Relaxed structures from a DFT study of the reaction H* + H* → H2(g) (recombinative desorption) at neighbouring atoms of two dimers in one row (Si-H and Si-H) on otherwise clean Si(001)-2×1, with one Sn atom as the first atom's partner in its dimer

They can include metastable forms and reference structures, such as a clean host or a free molecule. Learned potentials proposed many of the starting structures, and made any amorphous part.

A slab (H34Si111Sn), relaxed in r2SCAN+rVV10 with the first 64 atoms held:
146
Lattice="15.3748 0 0 0 15.3748 0 0 0 22.5" pbc="T T F"
H 1.922 0.789 6
H 5.766 0.789 6
H 9.609 0.789 6
H 13.453 0.789 6
H 1.922 3.055 6
H 5.766 3.055 6
H 9.609 3.055 6
H 13.453 3.055 6
H 1.922 4.633 6
H 5.766 4.633 6
H 9.609 4.633 6
H 13.453 4.633 6
H 1.922 6.899 6
H 5.766 6.899 6
H 9.609 6.899 6
H 13.453 6.899 6
H 1.922 8.476 6
H 5.766 8.476 6
H 9.609 8.476 6
H 13.453 8.476 6
H 1.922 10.742 6
H 5.766 10.742 6
H 9.609 10.742 6
H 13.453 10.742 6
H 1.922 12.32 6
H 5.766 12.32 6
H 9.609 12.32 6
H 13.453 12.32 6
H 1.922 14.586 6
H 5.766 14.586 6
H 9.609 14.586 6
H 13.453 14.586 6
Si 1.922 1.922 6.968
Si 5.766 1.922 6.968
Si 9.609 1.922 6.968
Si 13.453 1.922 6.968
Si 1.922 5.766 6.968
Si 5.766 5.766 6.968
Si 9.609 5.766 6.968
Si 13.453 5.766 6.968
Si 1.922 9.609 6.968
Si 5.766 9.609 6.968
Si 9.609 9.609 6.968
Si 13.453 9.609 6.968
Si 1.922 13.453 6.968
Si 5.766 13.453 6.968
Si 9.609 13.453 6.968
Si 13.453 13.453 6.968
Si 0 1.922 8.327
Si 3.844 1.922 8.327
Si 7.687 1.922 8.327
Si 11.531 1.922 8.327
Si 0 5.766 8.327
Si 3.844 5.766 8.327
Si 7.687 5.766 8.327
Si 11.531 5.766 8.327
Si 0 9.609 8.327
Si 3.844 9.609 8.327
Si 7.687 9.609 8.327
Si 11.531 9.609 8.327
Si 0 13.453 8.327
Si 3.844 13.453 8.327
Si 7.687 13.453 8.327
Si 11.531 13.453 8.327
Si 3.902 0.003 9.673
Si 15.362 0.002 9.679
Si 3.86 3.843 9.685
Si 7.632 3.845 9.692
Si 11.536 3.842 9.695
Si 15.31 3.841 9.678
Si 3.906 7.686 9.677
Si 7.672 7.69 9.693
Si 11.587 7.69 9.688
Si 15.357 7.686 9.684
Si 3.86 11.532 9.679
Si 7.634 11.53 9.685
Si 11.55 11.529 9.685
Si 15.317 11.535 9.673
Si 7.673 15.37 9.688
Si 11.594 15.372 9.684
Si 1.953 0.005 10.936
Si 1.888 3.846 10.937
Si 1.953 7.685 10.937
Si 1.894 11.53 10.935
Si 9.576 3.861 10.979
Si 9.638 7.678 10.965
Si 9.588 11.486 10.955
Si 9.643 15.363 10.956
Si 5.783 0.016 11.125
Si 13.488 0.013 11.131
Si 13.426 3.842 11.132
Si 5.736 3.851 11.14
Si 5.783 7.679 11.136
Si 13.481 7.678 11.137
Si 5.737 11.529 11.128
Si 13.436 11.538 11.124
Si 1.919 1.924 12.264
Si 9.606 1.911 12.287
Si 1.919 5.765 12.268
Si 9.59 5.782 12.319
Si 1.921 9.609 12.261
Si 9.594 9.589 12.316
Si 9.622 13.412 12.268
Si 1.923 13.454 12.255
Si 5.757 1.927 12.545
Si 13.452 1.926 12.549
Si 13.445 5.752 12.544
Si 5.747 9.61 12.529
Si 13.476 9.618 12.516
Si 5.727 13.468 12.511
Si 13.477 13.467 12.528
Si 5.774 5.763 12.557
Si 7.752 13.446 13.741
Si 3.732 1.822 13.8
Si 11.428 1.821 13.812
Si 0.105 2.033 13.802
Si 7.77 2.052 13.822
Si 0.097 5.655 13.795
Si 7.794 5.746 13.815
Si 11.437 5.846 13.814
Si 3.74 5.876 13.796
Si 3.733 9.499 13.795
Si 11.477 9.538 13.782
Si 7.756 9.563 13.786
Si 0.108 9.718 13.792
Si 0.117 13.351 13.794
Si 3.727 13.568 13.8
Si 11.469 13.628 13.798
Si 0.998 0.007 14.531
Si 8.692 0.052 14.54
Si 10.524 3.843 14.499
Si 2.85 3.853 14.535
Si 0.981 7.684 14.529
Si 2.851 11.531 14.525
Si 10.724 11.572 14.479
Si 8.386 11.525 14.936
Si 8.259 7.673 15.08
Si 8.311 3.885 15.218
Si 3.219 0.007 15.264
Si 10.916 0.023 15.278
Si 0.626 3.847 15.26
Si 3.205 7.687 15.253
Si 0.627 11.533 15.252
Sn 10.918 7.703 15.667
H 7.442 7.695 16.333
H 8.077 11.572 16.393

A slab (H34Si111Sn), relaxed in r2SCAN+rVV10 with the first 64 atoms held:
146
Lattice="15.3748 0 0 0 15.3748 0 0 0 22.5" pbc="T T F"
H 1.922 0.789 6
H 5.766 0.789 6
H 9.609 0.789 6
H 13.453 0.789 6
H 1.922 3.055 6
H 5.766 3.055 6
H 9.609 3.055 6
H 13.453 3.055 6
H 1.922 4.633 6
H 5.766 4.633 6
H 9.609 4.633 6
H 13.453 4.633 6
H 1.922 6.899 6
H 5.766 6.899 6
H 9.609 6.899 6
H 13.453 6.899 6
H 1.922 8.476 6
H 5.766 8.476 6
H 9.609 8.476 6
H 13.453 8.476 6
H 1.922 10.742 6
H 5.766 10.742 6
H 9.609 10.742 6
H 13.453 10.742 6
H 1.922 12.32 6
H 5.766 12.32 6
H 9.609 12.32 6
H 13.453 12.32 6
H 1.922 14.586 6
H 5.766 14.586 6
H 9.609 14.586 6
H 13.453 14.586 6
Si 1.922 1.922 6.968
Si 5.766 1.922 6.968
Si 9.609 1.922 6.968
Si 13.453 1.922 6.968
Si 1.922 5.766 6.968
Si 5.766 5.766 6.968
Si 9.609 5.766 6.968
Si 13.453 5.766 6.968
Si 1.922 9.609 6.968
Si 5.766 9.609 6.968
Si 9.609 9.609 6.968
Si 13.453 9.609 6.968
Si 1.922 13.453 6.968
Si 5.766 13.453 6.968
Si 9.609 13.453 6.968
Si 13.453 13.453 6.968
Si 0 1.922 8.327
Si 3.844 1.922 8.327
Si 7.687 1.922 8.327
Si 11.531 1.922 8.327
Si 0 5.766 8.327
Si 3.844 5.766 8.327
Si 7.687 5.766 8.327
Si 11.531 5.766 8.327
Si 0 9.609 8.327
Si 3.844 9.609 8.327
Si 7.687 9.609 8.327
Si 11.531 9.609 8.327
Si 0 13.453 8.327
Si 3.844 13.453 8.327
Si 7.687 13.453 8.327
Si 11.531 13.453 8.327
Si 3.865 0.001 9.681
Si 11.552 0 9.682
Si 15.326 0.004 9.67
Si 3.902 3.841 9.676
Si 7.678 3.842 9.692
Si 11.582 3.845 9.695
Si 15.351 3.842 9.689
Si 3.865 7.686 9.683
Si 7.645 7.695 9.697
Si 11.558 7.69 9.688
Si 15.317 7.684 9.678
Si 3.898 11.533 9.674
Si 7.659 11.53 9.68
Si 11.572 11.527 9.691
Si 15.356 11.533 9.679
Si 7.63 15.37 9.684
Si 1.898 0.003 10.937
Si 1.951 3.845 10.938
Si 1.894 7.683 10.937
Si 1.947 11.531 10.937
Si 9.59 15.372 10.948
Si 9.634 3.864 10.98
Si 9.608 7.693 10.972
Si 9.611 11.496 10.961
Si 5.738 0 11.138
Si 13.443 0.022 11.115
Si 5.787 3.836 11.126
Si 5.743 7.684 11.136
Si 13.44 7.671 11.137
Si 5.777 11.533 11.127
Si 13.475 11.528 11.126
Si 13.474 3.853 11.151
Si 1.925 1.923 12.264
Si 9.6 1.916 12.29
Si 1.92 5.764 12.27
Si 9.653 5.787 12.312
Si 1.92 9.608 12.26
Si 9.595 9.605 12.338
Si 9.551 13.43 12.259
Si 1.925 13.455 12.259
Si 5.763 1.922 12.545
Si 5.758 5.75 12.527
Si 5.747 9.612 12.529
Si 13.477 9.609 12.521
Si 5.754 13.453 12.537
Si 13.506 13.474 12.497
Si 13.46 1.92 12.551
Si 13.427 5.762 12.573
Si 11.483 13.52 13.729
Si 0.115 1.818 13.803
Si 7.778 1.805 13.817
Si 3.74 2.031 13.801
Si 11.435 2.014 13.82
Si 3.742 5.654 13.797
Si 7.778 5.825 13.772
Si 11.416 5.775 13.846
Si 0.097 5.873 13.797
Si 0.11 9.493 13.796
Si 11.492 9.51 13.809
Si 7.748 9.554 13.8
Si 3.731 9.715 13.791
Si 3.734 13.346 13.796
Si 7.772 13.524 13.792
Si 0.122 13.571 13.802
Si 2.86 0.002 14.538
Si 10.435 0.054 14.538
Si 8.693 3.822 14.538
Si 0.997 3.852 14.533
Si 2.857 7.682 14.531
Si 0.985 11.527 14.526
Si 10.65 11.521 14.47
Si 8.314 11.537 14.934
Si 8.325 7.682 15.103
Si 10.91 3.866 15.167
Si 3.207 11.529 15.25
Si 0.636 0.007 15.267
Si 3.221 3.845 15.261
Si 0.632 7.682 15.257
Si 8.225 15.346 15.27
Sn 10.984 7.666 15.669
H 7.471 7.657 16.331
H 8.057 11.555 16.403

A slab (H36Si111Sn), relaxed in r2SCAN+rVV10 with the first 64 atoms held:
148
Lattice="15.3748 0 0 0 15.3748 0 0 0 25" pbc="T T F"
H 1.922 0.789 6
H 5.766 0.789 6
H 9.609 0.789 6
H 13.453 0.789 6
H 1.922 3.055 6
H 5.766 3.055 6
H 9.609 3.055 6
H 13.453 3.055 6
H 1.922 4.633 6
H 5.766 4.633 6
H 9.609 4.633 6
H 13.453 4.633 6
H 1.922 6.899 6
H 5.766 6.899 6
H 9.609 6.899 6
H 13.453 6.899 6
H 1.922 8.476 6
H 5.766 8.476 6
H 9.609 8.476 6
H 13.453 8.476 6
H 1.922 10.742 6
H 5.766 10.742 6
H 9.609 10.742 6
H 13.453 10.742 6
H 1.922 12.32 6
H 5.766 12.32 6
H 9.609 12.32 6
H 13.453 12.32 6
H 1.922 14.586 6
H 5.766 14.586 6
H 9.609 14.586 6
H 13.453 14.586 6
Si 1.922 1.922 6.968
Si 5.766 1.922 6.968
Si 9.609 1.922 6.968
Si 13.453 1.922 6.968
Si 1.922 5.766 6.968
Si 5.766 5.766 6.968
Si 9.609 5.766 6.968
Si 13.453 5.766 6.968
Si 1.922 9.609 6.968
Si 5.766 9.609 6.968
Si 9.609 9.609 6.968
Si 13.453 9.609 6.968
Si 1.922 13.453 6.968
Si 5.766 13.453 6.968
Si 9.609 13.453 6.968
Si 13.453 13.453 6.968
Si 0 1.922 8.327
Si 3.844 1.922 8.327
Si 7.687 1.922 8.327
Si 11.531 1.922 8.327
Si 0 5.766 8.327
Si 3.844 5.766 8.327
Si 7.687 5.766 8.327
Si 11.531 5.766 8.327
Si 0 9.609 8.327
Si 3.844 9.609 8.327
Si 7.687 9.609 8.327
Si 11.531 9.609 8.327
Si 0 13.453 8.327
Si 3.844 13.453 8.327
Si 7.687 13.453 8.327
Si 11.531 13.453 8.327
Si 3.903 0.002 9.678
Si 7.672 0.003 9.685
Si 11.59 -0.001 9.686
Si 15.355 0 9.686
Si 3.863 3.842 9.684
Si 7.632 3.844 9.688
Si 11.539 3.843 9.691
Si 15.318 3.838 9.674
Si 3.904 7.686 9.679
Si 7.667 7.689 9.686
Si 11.581 7.689 9.688
Si 15.353 7.687 9.687
Si 3.862 11.532 9.682
Si 7.638 11.529 9.686
Si 11.551 11.529 9.684
Si 15.318 11.534 9.675
Si 1.951 0.001 10.939
Si 1.893 3.842 10.938
Si 1.95 7.686 10.938
Si 1.894 11.533 10.938
Si 9.635 0 10.952
Si 9.578 3.858 10.971
Si 9.627 7.702 10.957
Si 9.592 11.512 10.955
Si 5.789 0.01 11.131
Si 5.739 3.842 11.14
Si 13.433 3.825 11.122
Si 5.786 7.683 11.136
Si 13.47 7.688 11.142
Si 5.742 11.534 11.13
Si 13.437 11.542 11.128
Si 13.479 15.37 11.145
Si 1.922 1.922 12.266
Si 9.608 1.922 12.294
Si 1.925 5.763 12.264
Si 9.577 5.791 12.285
Si 1.924 9.61 12.263
Si 9.615 9.604 12.3
Si 9.642 13.444 12.255
Si 1.92 13.454 12.266
Si 13.48 5.74 12.517
Si 5.769 5.759 12.547
Si 5.759 9.616 12.531
Si 13.47 9.625 12.532
Si 5.752 13.463 12.527
Si 5.765 1.921 12.553
Si 13.454 1.916 12.553
Si 13.445 13.453 12.556
Si 11.45 5.698 13.735
Si 7.793 13.43 13.746
Si 3.736 1.816 13.803
Si 11.438 1.769 13.833
Si 0.108 2.025 13.803
Si 7.781 2.036 13.833
Si 0.112 5.648 13.799
Si 7.789 5.711 13.805
Si 3.741 5.87 13.796
Si 3.74 9.503 13.793
Si 7.782 9.617 13.78
Si 0.111 9.721 13.796
Si 11.45 9.684 13.771
Si 0.104 13.345 13.8
Si 11.406 13.526 13.795
Si 3.737 13.566 13.8
Si 8.727 0.036 14.548
Si 10.489 3.749 14.525
Si 2.853 3.845 14.537
Si 0.986 7.686 14.526
Si 2.857 11.532 14.529
Si 0.992 15.371 14.538
Si 8.182 7.674 15.042
Si 8.434 11.538 14.996
Si 10.841 11.589 14.985
Si 3.21 7.687 15.248
Sn 10.795 7.677 15.249
Si 3.217 0.002 15.263
Si 0.629 3.839 15.265
Si 8.279 3.87 15.252
Si 0.635 11.532 15.258
Si 10.941 15.334 15.265
H 7.517 7.692 16.377
H 7.882 11.573 16.381
H 11.359 11.565 16.384
H 11.471 7.63 16.823

A slab (H34Si111Sn), relaxed in r2SCAN+rVV10 with the first 64 atoms held:
146
Lattice="15.3748 0 0 0 15.3748 0 0 0 25" pbc="T T F"
H 1.922 0.789 6
H 5.766 0.789 6
H 9.609 0.789 6
H 13.453 0.789 6
H 1.922 3.055 6
H 5.766 3.055 6
H 9.609 3.055 6
H 13.453 3.055 6
H 1.922 4.633 6
H 5.766 4.633 6
H 9.609 4.633 6
H 13.453 4.633 6
H 1.922 6.899 6
H 5.766 6.899 6
H 9.609 6.899 6
H 13.453 6.899 6
H 1.922 8.476 6
H 5.766 8.476 6
H 9.609 8.476 6
H 13.453 8.476 6
H 1.922 10.742 6
H 5.766 10.742 6
H 9.609 10.742 6
H 13.453 10.742 6
H 1.922 12.32 6
H 5.766 12.32 6
H 9.609 12.32 6
H 13.453 12.32 6
H 1.922 14.586 6
H 5.766 14.586 6
H 9.609 14.586 6
H 13.453 14.586 6
Si 1.922 1.922 6.968
Si 5.766 1.922 6.968
Si 9.609 1.922 6.968
Si 13.453 1.922 6.968
Si 1.922 5.766 6.968
Si 5.766 5.766 6.968
Si 9.609 5.766 6.968
Si 13.453 5.766 6.968
Si 1.922 9.609 6.968
Si 5.766 9.609 6.968
Si 9.609 9.609 6.968
Si 13.453 9.609 6.968
Si 1.922 13.453 6.968
Si 5.766 13.453 6.968
Si 9.609 13.453 6.968
Si 13.453 13.453 6.968
Si 0 1.922 8.327
Si 3.844 1.922 8.327
Si 7.687 1.922 8.327
Si 11.531 1.922 8.327
Si 0 5.766 8.327
Si 3.844 5.766 8.327
Si 7.687 5.766 8.327
Si 11.531 5.766 8.327
Si 0 9.609 8.327
Si 3.844 9.609 8.327
Si 7.687 9.609 8.327
Si 11.531 9.609 8.327
Si 0 13.453 8.327
Si 3.844 13.453 8.327
Si 7.687 13.453 8.327
Si 11.531 13.453 8.327
Si 3.903 0.003 9.674
Si 15.362 0.002 9.679
Si 3.86 3.843 9.685
Si 7.631 3.845 9.69
Si 11.536 3.842 9.694
Si 15.311 3.841 9.678
Si 3.905 7.686 9.678
Si 7.672 7.69 9.693
Si 11.586 7.69 9.689
Si 15.357 7.686 9.684
Si 3.861 11.532 9.679
Si 7.634 11.53 9.685
Si 11.549 11.529 9.685
Si 15.318 11.535 9.674
Si 7.674 15.37 9.688
Si 11.594 15.372 9.684
Si 1.953 0.004 10.937
Si 1.888 3.845 10.938
Si 1.953 7.685 10.937
Si 1.894 11.531 10.936
Si 9.575 3.861 10.977
Si 9.637 7.68 10.966
Si 9.588 11.488 10.956
Si 9.643 15.363 10.955
Si 5.784 0.016 11.126
Si 13.489 0.013 11.131
Si 13.426 3.842 11.131
Si 5.737 3.851 11.14
Si 5.783 7.679 11.136
Si 13.481 7.679 11.137
Si 5.738 11.53 11.129
Si 13.435 11.538 11.125
Si 1.919 1.924 12.265
Si 9.608 1.911 12.288
Si 1.92 5.765 12.269
Si 9.589 5.781 12.317
Si 1.922 9.609 12.261
Si 9.594 9.591 12.317
Si 9.623 13.414 12.269
Si 1.922 13.455 12.257
Si 5.759 1.927 12.547
Si 13.453 1.926 12.549
Si 13.445 5.751 12.543
Si 5.748 9.61 12.529
Si 13.476 9.618 12.516
Si 5.729 13.468 12.513
Si 13.477 13.467 12.527
Si 5.775 5.762 12.556
Si 7.754 13.447 13.744
Si 3.732 1.821 13.801
Si 11.431 1.82 13.813
Si 0.105 2.034 13.804
Si 7.773 2.054 13.823
Si 0.097 5.655 13.796
Si 7.794 5.744 13.815
Si 11.437 5.839 13.812
Si 3.741 5.876 13.797
Si 3.733 9.5 13.796
Si 11.477 9.536 13.784
Si 7.756 9.565 13.787
Si 0.108 9.718 13.791
Si 0.116 13.351 13.796
Si 3.727 13.568 13.8
Si 11.47 13.624 13.798
Si 0.995 0.007 14.534
Si 8.696 0.053 14.541
Si 10.525 3.839 14.501
Si 2.85 3.852 14.535
Si 0.981 7.684 14.528
Si 2.851 11.531 14.526
Si 10.727 11.569 14.485
Si 8.388 11.525 14.939
Si 8.258 7.672 15.079
Si 8.31 3.885 15.225
Si 3.218 0.007 15.264
Si 10.918 0.021 15.276
Si 0.626 3.848 15.262
Si 3.205 7.687 15.254
Si 0.627 11.532 15.253
Sn 10.917 7.698 15.664
H 7.442 7.693 16.332
H 8.076 11.571 16.395
